Relaxed structures: P21/c Ca3WO6(010) on R3c BiAlO3(11-20)

1 cell of Ca3WO6(010) on 1 of BiAlO3(11-20), with [100] along [1-10-1]; the film is strained by −2.1% and −4.9% in the plane and +2.5% along its normal. The learned potential PET-MAD placed the film on the substrate, for up to three pairs of terminations. DFT then relaxed up to 6 Å on each side of the interface, with the rest of the substrate held and the rest of the film rigid, and the same atoms of each slab alone.

The interface (14 Al, 14 Bi, 21 Ca, 84 O and 7 W atoms), relaxed in r2SCAN+rVV10:
140
Lattice="5.3878 0 0 0.0728 7.5934 0 0 0 53.76" pbc="T T F"
O 4.176 2.322 7.419
O 4.414 5.783 7.583
Bi 5.238 3.905 8.316
Bi 5.234 0.099 8.494
O 3.051 0.223 8.482
Al 3.12 2.039 8.882
Al 3.126 5.962 8.921
O 3.176 4.07 9.027
O 1.669 6.189 9.939
O 4.565 1.868 9.961
O 1.837 2.037 10.136
O 4.433 6.305 10.146
O 0.485 4.061 11.148
Al 0.309 2.127 11.357
Bi 2.724 3.9 11.446
Al 0.368 5.93 11.362
Bi 2.72 0.138 11.45
O 0.496 0.266 11.694
O 1.932 5.84 12.569
O 4.388 2.368 12.681
O 1.702 2.361 12.766
O 4.619 5.865 12.876
O 3.153 0.262 13.851
Bi 0.063 0.044 14.064
Al 3.023 2.116 14.064
Bi 0.099 3.841 14.064
Al 3.06 5.913 14.064
O 3.189 4.058 14.278
O 4.582 2.068 15.253
O 1.712 6.168 15.338
O 4.406 6.168 15.467
O 1.888 2.068 15.552
O 0.495 4.058 16.526
Bi 2.757 0.044 16.74
Al 0.329 2.116 16.74
Bi 2.793 3.841 16.74
Al 0.366 5.913 16.74
O 0.459 0.262 16.954
O 1.925 5.865 17.929
O 4.37 2.372 18.013
O 1.676 2.372 18.143
O 4.619 5.865 18.227
O 3.153 0.262 19.202
Bi 0.063 0.044 19.416
Al 3.023 2.116 19.416
Bi 0.099 3.841 19.416
Al 3.06 5.913 19.416
O 3.189 4.058 19.63
O 4.598 2.071 20.586
O 1.745 6.137 20.731
O 4.428 6.17 20.796
O 1.906 2.093 20.914
O 0.481 4.055 21.884
Al 0.332 2.134 22.069
Bi 2.771 3.837 22.101
Al 0.341 5.897 22.107
Bi 2.827 7.586 22.127
O 0.482 0.274 22.251
O 4.394 2.264 23.381
O 1.848 5.856 23.355
O 1.682 2.39 23.504
O 4.521 5.998 23.516
O 3.006 0.247 24.639
Bi 5.369 0.184 24.6
Al 2.964 2.177 24.824
Al 3.049 5.905 24.789
Bi 0.126 3.711 24.925
O 3.301 4.102 24.992
O 4.479 1.93 25.907
O 4.535 6.39 26.135
O 1.892 2.28 26.302
O 1.828 5.869 26.352
Ca 2.962 0.292 27.163
O 5.225 4.173 27.213
Ca 2.935 4.051 27.48
W 0.328 5.944 27.698
Ca 0.253 2.131 27.811
O 0.903 0.055 28.066
O 4.174 6.256 28.658
O 3.832 1.4 29.017
O 1.276 5.238 29.146
O 1.346 2.422 29.708
O 3.692 3.772 30.087
Ca 0.198 0.266 30.316
W 2.982 2.088 30.573
Ca 3.027 5.824 30.565
O 2.348 0.305 30.961
Ca 0.374 3.947 31.035
O 4.529 1.733 31.667
O 4.839 6.413 31.93
O 2.115 2.647 32.228
O 1.901 5.497 32.55
Ca 3.067 0.17 33.168
O 5.049 4.148 33.229
Ca 0.302 2.093 33.575
W 0.338 5.89 33.575
O 0.942 0.038 33.921
Ca 2.924 4.016 33.983
O 4.163 6.283 34.6
O 3.878 1.539 34.922
O 1.219 5.337 35.208
O 1.434 2.486 35.529
Ca 0.195 0.219 36.147
O 3.673 3.835 36.209
W 2.997 2.093 36.554
Ca 3.033 5.89 36.555
O 2.32 0.351 36.901
Ca 0.411 3.966 36.961
O 4.56 1.7 37.579
O 4.845 6.444 37.902
O 2.115 2.647 38.187
O 1.901 5.497 38.509
Ca 3.067 0.17 39.127
O 5.049 4.148 39.188
Ca 0.302 2.093 39.534
W 0.338 5.89 39.534
O 0.942 0.038 39.88
Ca 2.924 4.016 39.941
O 4.163 6.283 40.559
O 3.878 1.539 40.881
O 1.219 5.337 41.166
O 1.466 2.495 41.429
Ca 0.187 0.255 42.093
O 3.677 3.856 42.186
W 2.998 2.113 42.542
Ca 2.99 5.918 42.475
Ca 0.441 3.936 42.825
O 2.32 0.373 42.894
O 4.563 1.76 43.595
O 4.843 6.274 43.758
O 1.997 2.684 44.05
O 1.794 5.512 44.356
Ca 2.966 0.298 45.181
W 0.264 5.959 45.416
Ca 0.2 2.071 45.827
Ca 2.845 4.007 45.839
O 0.949 7.485 46.08
O 0.546 4.297 46.202
O 3.983 6.012 46.186
O 3.534 2.027 46.368

The strained slab of P21/c Ca3WO6(010) alone (21 Ca, 42 O and 7 W atoms), relaxed in r2SCAN+rVV10:
70
Lattice="5.3878 0 0 0.0728 7.5934 0 0 0 33.6" pbc="T T F"
O 2.46 2.145 7.004
O 2.081 5.738 7.182
O 0.148 7.482 7.168
O 5.113 4.292 7.284
Ca 3.145 0.166 7.51
Ca 0.405 2.12 7.507
W 0.417 5.819 7.951
Ca 3.028 3.879 8.181
O 4.271 6.263 9.005
O 4.006 1.501 9.302
O 1.228 5.536 9.612
O 1.436 2.436 9.758
Ca 0.177 0.251 10.518
O 3.679 3.816 10.465
W 3.007 2.073 10.811
Ca 3.085 5.863 10.887
O 2.326 0.335 11.164
Ca 0.423 3.922 11.258
O 4.544 1.702 11.914
O 4.847 6.47 12.209
O 2.122 2.648 12.472
O 1.908 5.499 12.794
Ca 3.075 0.172 13.412
O 5.057 4.15 13.473
Ca 0.31 2.095 13.819
W 0.345 5.892 13.819
O 0.949 0.04 14.165
Ca 2.931 4.018 14.226
O 4.17 6.285 14.844
O 3.885 1.541 15.166
O 1.227 5.338 15.451
O 1.441 2.488 15.773
Ca 0.202 0.221 16.391
O 3.68 3.837 16.453
W 3.004 2.095 16.798
Ca 3.04 5.891 16.798
O 2.327 0.353 17.144
Ca 0.419 3.968 17.205
O 4.567 1.702 17.823
O 4.852 6.446 18.145
O 2.122 2.648 18.431
O 1.908 5.499 18.753
Ca 3.075 0.172 19.371
O 5.057 4.15 19.431
Ca 0.31 2.095 19.777
W 0.345 5.892 19.777
O 0.949 0.04 20.124
Ca 2.931 4.018 20.185
O 4.17 6.285 20.803
O 3.885 1.541 21.125
O 1.227 5.338 21.41
O 1.473 2.497 21.673
Ca 0.194 0.257 22.337
O 3.685 3.857 22.43
Ca 2.997 5.92 22.719
W 3.005 2.115 22.786
O 2.328 0.375 23.137
Ca 0.448 3.937 23.069
O 4.57 1.761 23.839
O 4.851 6.276 24.002
O 2.004 2.686 24.294
O 1.801 5.514 24.599
Ca 2.973 0.3 25.425
W 0.271 5.96 25.659
Ca 0.207 2.073 26.071
Ca 2.852 4.009 26.082
O 0.956 7.487 26.324
O 0.554 4.299 26.445
O 3.99 6.013 26.429
O 3.541 2.029 26.612

The interface (14 Al, 14 Bi, 21 Ca, 84 O and 7 W atoms), relaxed in r2SCAN+rVV10:
140
Lattice="5.3878 0 0 0.0728 7.5934 0 0 0 53.76" pbc="T T F"
O 2.088 2.393 7.419
O 1.519 5.845 7.6
Bi 0.89 3.89 8.208
O 3.318 0.109 8.274
Bi 0.171 0.002 8.657
Al 3.016 1.836 8.804
Al 2.897 6.042 8.854
O 2.832 4.226 9.12
O 4.528 1.928 9.798
O 4.516 6.167 9.922
O 1.698 6.447 10.127
O 1.822 1.906 10.172
O 0.555 4.067 11.116
Al 0.255 2.152 11.289
Bi 2.764 3.925 11.421
Al 0.34 5.932 11.372
Bi 2.682 0.223 11.557
O 0.401 0.295 11.723
O 1.914 5.855 12.612
O 4.4 2.397 12.664
O 1.726 2.326 12.764
O 4.619 5.865 12.891
O 3.153 0.262 13.865
Bi 0.063 0.044 14.079
Al 3.023 2.116 14.079
Bi 0.099 3.841 14.079
Al 3.06 5.913 14.079
O 3.189 4.058 14.293
O 4.582 2.068 15.268
O 1.712 6.168 15.352
O 4.406 6.168 15.482
O 1.888 2.068 15.566
O 0.495 4.058 16.541
Bi 2.757 0.044 16.755
Al 0.329 2.116 16.755
Bi 2.793 3.841 16.755
Al 0.366 5.913 16.755
O 0.459 0.262 16.969
O 1.925 5.865 17.944
O 4.37 2.372 18.028
O 1.676 2.372 18.157
O 4.619 5.865 18.242
O 3.153 0.262 19.217
Bi 0.063 0.044 19.431
Al 3.023 2.116 19.431
Bi 0.099 3.841 19.431
Al 3.06 5.913 19.431
O 3.189 4.058 19.645
O 4.55 2.094 20.676
O 1.697 6.217 20.665
O 4.412 6.143 20.84
O 1.834 2.012 20.853
Bi 2.76 0.124 21.999
O 0.574 4.048 21.978
Al 0.348 2.133 22.129
Al 0.401 5.902 22.084
Bi 2.82 3.819 22.245
O 0.41 0.239 22.287
O 2.004 5.964 23.204
O 1.826 2.118 23.385
O 4.524 2.297 23.553
O 4.696 5.857 23.653
Bi 0.2 0.171 24.575
O 3.022 4.008 24.682
O 3.34 0.257 24.807
Al 3.007 2.124 24.805
Al 2.987 5.904 24.801
Bi 5.353 4.133 24.961
O 1.549 6.26 25.823
O 1.606 1.766 26.106
O 4.118 5.612 26.312
O 4.302 2.43 26.399
Ca 3 0.151 27.151
O 0.989 3.901 27.383
W 0.49 2.133 27.667
Ca 0.465 5.95 27.697
O 5.13 0.422 27.887
Ca 3.224 4.03 27.854
O 1.971 1.687 28.69
O 2.273 6.532 28.994
O 4.898 2.682 29.216
O 4.73 5.547 29.609
Ca 0.475 0.182 30.215
O 2.468 4.19 30.16
Ca 3.115 2.144 30.593
W 3.143 5.918 30.58
O 3.74 0.076 30.945
Ca 0.357 4.054 30.99
O 1.581 6.292 31.624
O 1.294 1.562 31.927
O 4.022 5.355 32.214
O 4.236 2.504 32.536
Ca 2.997 0.237 33.154
O 1.088 3.853 33.215
W 0.412 2.111 33.561
Ca 0.447 5.908 33.561
O 5.123 0.369 33.907
Ca 3.213 3.985 33.968
O 1.974 1.718 34.586
O 2.26 6.462 34.908
O 4.918 2.664 35.194
O 4.704 5.515 35.515
Ca 0.482 0.189 36.133
O 2.465 4.166 36.195
Ca 3.104 2.111 36.541
W 3.141 5.908 36.54
O 3.745 0.057 36.887
Ca 0.339 4.035 36.947
O 1.578 6.301 37.565
O 1.293 1.556 37.888
O 4.022 5.355 38.173
O 4.236 2.504 38.495
Ca 2.997 0.237 39.113
O 1.088 3.853 39.174
W 0.412 2.111 39.52
Ca 0.447 5.908 39.52
O 5.123 0.369 39.866
Ca 3.213 3.985 39.927
O 1.974 1.718 40.545
O 2.26 6.462 40.867
O 4.918 2.664 41.153
O 4.672 5.506 41.416
Ca 0.49 0.153 42.079
O 2.46 4.146 42.172
Ca 3.148 2.083 42.461
W 3.139 5.888 42.528
Ca 0.309 4.065 42.811
O 3.744 0.034 42.88
O 1.575 6.241 43.581
O 1.294 1.727 43.744
O 4.141 5.317 44.036
O 4.344 2.489 44.342
Ca 3.099 0.11 45.167
W 0.486 2.042 45.402
Ca 3.293 3.994 45.825
Ca 0.55 5.93 45.813
O 5.189 0.516 46.066
O 2.155 1.989 46.172
O 0.203 3.704 46.188
O 2.603 5.974 46.354

The interface (14 Al, 14 Bi, 21 Ca, 84 O and 7 W atoms), relaxed in r2SCAN+rVV10:
140
Lattice="5.3878 0 0 0.0728 7.5934 0 0 0 51.84" pbc="T T F"
O 4.513 5.861 6.545
O 1.227 2.212 6.7
Bi 5.332 0.047 7.447
O 3.182 0.384 7.417
Al 2.711 2.104 7.739
Bi 0.197 3.829 7.665
O 3.005 3.985 7.76
Al 3.206 5.832 7.786
O 4.566 2.132 8.78
O 1.723 6.189 8.825
O 4.385 6.183 9.143
O 1.884 2.035 9.326
O 0.515 4.073 10.093
Bi 2.764 0.033 10.339
Al 0.294 2.102 10.33
Al 0.363 5.932 10.342
Bi 2.787 3.825 10.41
O 0.445 0.254 10.589
O 1.926 5.852 11.52
O 4.35 2.374 11.609
O 1.647 2.416 11.807
O 4.619 5.865 11.846
O 3.153 0.262 12.82
Bi 0.063 0.044 13.034
Al 3.023 2.116 13.034
Bi 0.099 3.841 13.034
Al 3.06 5.913 13.034
O 3.189 4.058 13.248
O 4.582 2.068 14.223
O 1.712 6.168 14.307
O 4.406 6.168 14.437
O 1.888 2.068 14.521
O 0.495 4.058 15.496
Bi 2.757 0.044 15.71
Al 0.329 2.116 15.71
Bi 2.793 3.841 15.71
Al 0.366 5.913 15.71
O 0.459 0.262 15.924
O 1.925 5.865 16.898
O 4.37 2.372 16.983
O 1.676 2.372 17.112
O 4.619 5.865 17.197
O 3.153 0.262 18.172
Bi 0.063 0.044 18.386
Al 3.023 2.116 18.386
Bi 0.099 3.841 18.386
Al 3.06 5.913 18.386
O 3.189 4.058 18.599
O 4.528 2.072 19.63
O 1.735 6.06 19.69
O 1.795 2.178 19.765
O 4.435 6.17 19.772
Al 0.368 2.075 21.031
Bi 2.755 3.926 20.957
O 0.402 4.058 20.997
Al 0.336 5.993 21.087
Bi 2.765 0.048 21.223
O 0.556 0.254 21.226
O 1.864 2.335 22.275
O 1.9 5.76 22.263
O 4.574 2.102 22.564
O 4.557 6.007 22.568
Bi 0.209 4.064 23.447
O 2.686 0.2 23.586
Al 2.984 2.132 23.768
Al 3.059 5.931 23.765
Bi 0.276 0.56 23.942
O 3.376 4.057 23.869
O 1.458 2.365 24.796
O 1.488 5.534 25.016
O 4.05 1.783 25.254
O 4.194 6.208 25.389
Ca 2.952 3.998 26.134
O 0.876 0.116 26.261
W 0.375 5.941 26.583
Ca 0.337 2.159 26.701
Ca 3.094 0.254 26.768
O 5.078 4.22 26.888
O 1.883 5.54 27.616
O 2.146 2.784 27.953
O 4.823 6.547 28.132
O 4.603 1.786 28.587
O 2.322 0.439 29.102
Ca 0.419 4.021 29.179
W 3.008 2.158 29.536
Ca 3.046 5.98 29.52
O 3.675 3.917 29.896
Ca 0.22 0.284 29.95
O 1.45 2.537 30.587
O 1.231 5.407 30.876
O 3.884 1.597 31.167
O 4.171 6.34 31.489
Ca 2.932 4.073 32.107
O 0.95 0.095 32.168
Ca 0.309 2.15 32.514
W 0.346 5.947 32.514
Ca 3.075 0.227 32.922
O 5.058 4.205 32.86
O 1.909 5.554 33.539
O 2.122 2.704 33.861
O 4.853 6.5 34.147
O 4.566 1.757 34.468
O 2.327 0.408 35.148
Ca 0.417 4.024 35.086
W 3.003 2.151 35.493
Ca 3.039 5.947 35.494
O 3.68 3.892 35.84
Ca 0.2 0.277 35.9
O 1.44 2.543 36.518
O 1.227 5.392 36.841
O 3.884 1.597 37.126
O 4.171 6.34 37.448
O 0.95 0.095 38.127
Ca 2.932 4.073 38.066
Ca 0.309 2.15 38.473
W 0.346 5.947 38.473
O 5.058 4.205 38.819
Ca 3.075 0.227 38.88
O 1.909 5.554 39.498
O 2.122 2.704 39.82
O 4.853 6.5 40.105
O 4.534 1.748 40.368
Ca 0.425 3.988 41.032
O 2.322 0.388 41.125
Ca 3.082 5.918 41.414
W 3.001 2.13 41.481
Ca 0.171 0.308 41.764
O 3.679 3.87 41.833
O 1.437 2.484 42.534
O 1.229 5.563 42.697
O 4.003 1.559 42.989
O 4.278 6.324 43.295
Ca 3.033 3.946 44.12
W 0.42 5.878 44.355
Ca 3.155 0.236 44.778
Ca 0.411 2.172 44.766
O 5.123 4.352 45.019
O 2.089 5.825 45.125
O 0.138 7.54 45.141
O 2.465 2.216 45.307
